Relaxed structures from a DFT study of the aqueous cleavage of the Ga-O bond of Ga(OH)2(H2O)-OSi(OH)3 (a cluster model of a silicate of Ga) by HF2⁻; 3 further explicit waters

They can include metastable forms and fragments. Learned potentials proposed many of the starting structures.

The reactants' complex (2 F, 1 Ga, 14 H, 10 O and 1 Si atoms, charge -1, singlet), relaxed in B3LYP-D4 in a continuum of water:
28
pbc="F F F"
O -3.151 1.611 1.243
Si -1.968 0.929 0.32
O -2.774 0.462 -1.02
O -0.842 2.048 -0.119
O -1.258 -0.283 1.119
Ga -0.338 -1.811 0.762
O 0.255 -1.886 -1.05
O -1.13 -3.415 1.101
O 1.283 -1.626 1.77
F 2.698 0.185 1.135
F -1.258 -0.842 -2.661
O 0.383 1.317 -2.562
O 1.302 2.387 1.422
O 2.301 -0.34 -1.449
H -2.892 2.012 2.085
H -2.248 -0.048 -1.699
H -0.054 2.175 0.482
H 1.112 -1.353 -1.197
H -1.711 -3.376 1.876
H 1.947 -0.81 1.495
H 1.811 -2.437 1.854
H -0.419 -1.496 -1.751
H -0.012 1.704 -1.751
H -0.203 0.546 -2.746
H 1.848 1.559 1.356
H 1.068 2.464 2.359
H 1.739 0.372 -1.843
H 2.512 -0.045 -0.53

The products' complex (2 F, 1 Ga, 14 H, 10 O and 1 Si atoms, charge -1, singlet), relaxed in B3LYP-D4 in a continuum of water:
28
pbc="F F F"
O 1.886 -2.184 -2.898
Si 0.789 -1.653 -1.799
O -0.101 -2.943 -1.327
O 1.575 -0.992 -0.518
O -0.1 -0.541 -2.585
Ga -1.649 1.611 0.094
O -0.816 1.446 1.74
O 2.158 1.754 -0.584
O -0.513 1.741 -1.334
F -2.737 0.145 -0.172
F -2.841 2.993 0.125
O -1.929 -2.289 0.569
O 1.653 2.505 2.04
O 0.279 -1.064 1.801
H 2.458 -2.924 -2.644
H -0.809 -2.784 -0.653
H 1.122 -1.03 0.377
H 2.078 0.775 -0.552
H -0.491 -1.62 1.557
H 0.715 2.185 1.982
H 1.587 3.468 2.132
H 0.422 1.887 -1.055
H -2.335 -1.431 0.302
H -2.659 -2.868 0.833
H -0.296 0.33 -2.121
H 2.08 2.042 0.356
H -1.425 1.594 2.479
H -0.101 -0.151 1.853

An intermediate (2 F, 1 Ga, 14 H, 10 O and 1 Si atoms, charge -1, singlet), relaxed in B3LYP-D4 in a continuum of water:
28
pbc="F F F"
O -2.195 -1.039 0.799
Si -1.176 -1.721 -0.283
O -1.654 -3.283 -0.484
O 0.333 -1.806 0.369
O -1.155 -0.927 -1.689
Ga -0.484 0.668 -2.276
O -0.23 1.828 -0.771
O -1.023 1.479 3.287
O 1.116 0.365 -3.128
F -2.03 1.557 0.878
F -1.715 1.527 -3.297
O 2.408 -0.941 -1.168
O 1.063 -0.163 2.533
O 2.026 1.313 0.432
H -2.182 -0.043 0.853
H -2.566 -3.443 -0.769
H 1.104 -1.577 -0.211
H -0.989 1.758 -0.062
H 1.734 0.867 1.268
H 1.55 1.179 -3.423
H 0.705 -0.8 1.877
H -1.686 1.065 3.859
H 3.162 -1.486 -1.439
H 2.045 -0.517 -1.992
H 0.288 0.361 2.849
H -1.457 1.55 2.395
H 0.654 1.663 -0.291
H 2.356 0.567 -0.115

An intermediate (2 F, 1 Ga, 14 H, 10 O and 1 Si atoms, charge -1, singlet), relaxed in B3LYP-D4 in a continuum of water:
28
pbc="F F F"
O -1.133 -2.706 1.397
Si -0.41 -1.268 1.752
O 1.183 -1.462 2.079
O -0.991 -0.698 3.183
O -0.672 -0.239 0.529
Ga -0.725 -0.569 -1.327
O 0.338 1.162 -1.711
O -1.098 3.352 -1.09
O 0.708 -1.516 -2.084
F -1.762 -2.2 -1.11
F -2.101 0.223 -2.259
O 2.611 -1.47 -0.237
O -2.069 2.016 1.062
O 2.591 1.255 -0.23
H -1.472 -2.713 0.468
H 1.774 -1.53 1.288
H -1.952 -0.648 3.284
H -0.192 1.988 -1.533
H 2.386 1.538 0.674
H 0.442 -2.44 -2.199
H -1.548 1.184 0.916
H -1.824 3.508 -1.713
H 3.361 -2.043 -0.455
H 1.944 -1.561 -0.983
H -1.758 2.364 1.911
H -1.524 2.956 -0.286
H 1.163 1.24 -1.157
H 2.729 0.278 -0.167

An intermediate (2 F, 1 Ga, 14 H, 10 O and 1 Si atoms, charge -1, singlet), relaxed in B3LYP-D4 in a continuum of water:
28
pbc="F F F"
O 1.065 0.483 2.625
Si -0.29 -0.336 2.252
O -0.197 -1.933 2.54
O -1.428 0.399 3.172
O -0.639 -0.2 0.634
Ga -0.242 -1.539 -1.033
O -0.564 -2.915 0.189
O -2.786 1.654 -2.114
O 1.385 -0.617 -1.21
F -1.758 -0.781 -1.784
F 0.073 -2.661 -2.522
O 1.438 2.063 -1.536
O 2.999 -0.18 0.895
O -0.917 2.237 -0.174
H 1.85 0.289 2.04
H -0.313 -2.482 1.7
H -2.316 0.011 3.193
H -0.239 -3.763 -0.147
H -1.624 2.176 -0.86
H 1.882 -1.009 -1.944
H 3.571 0.562 0.648
H -2.484 0.72 -2.028
H 1.446 1.073 -1.429
H 2.195 2.377 -1.02
H 2.441 -0.359 0.088
H -0.774 0.758 0.303
H -3.703 1.654 -1.8
H -0.071 2.317 -0.681
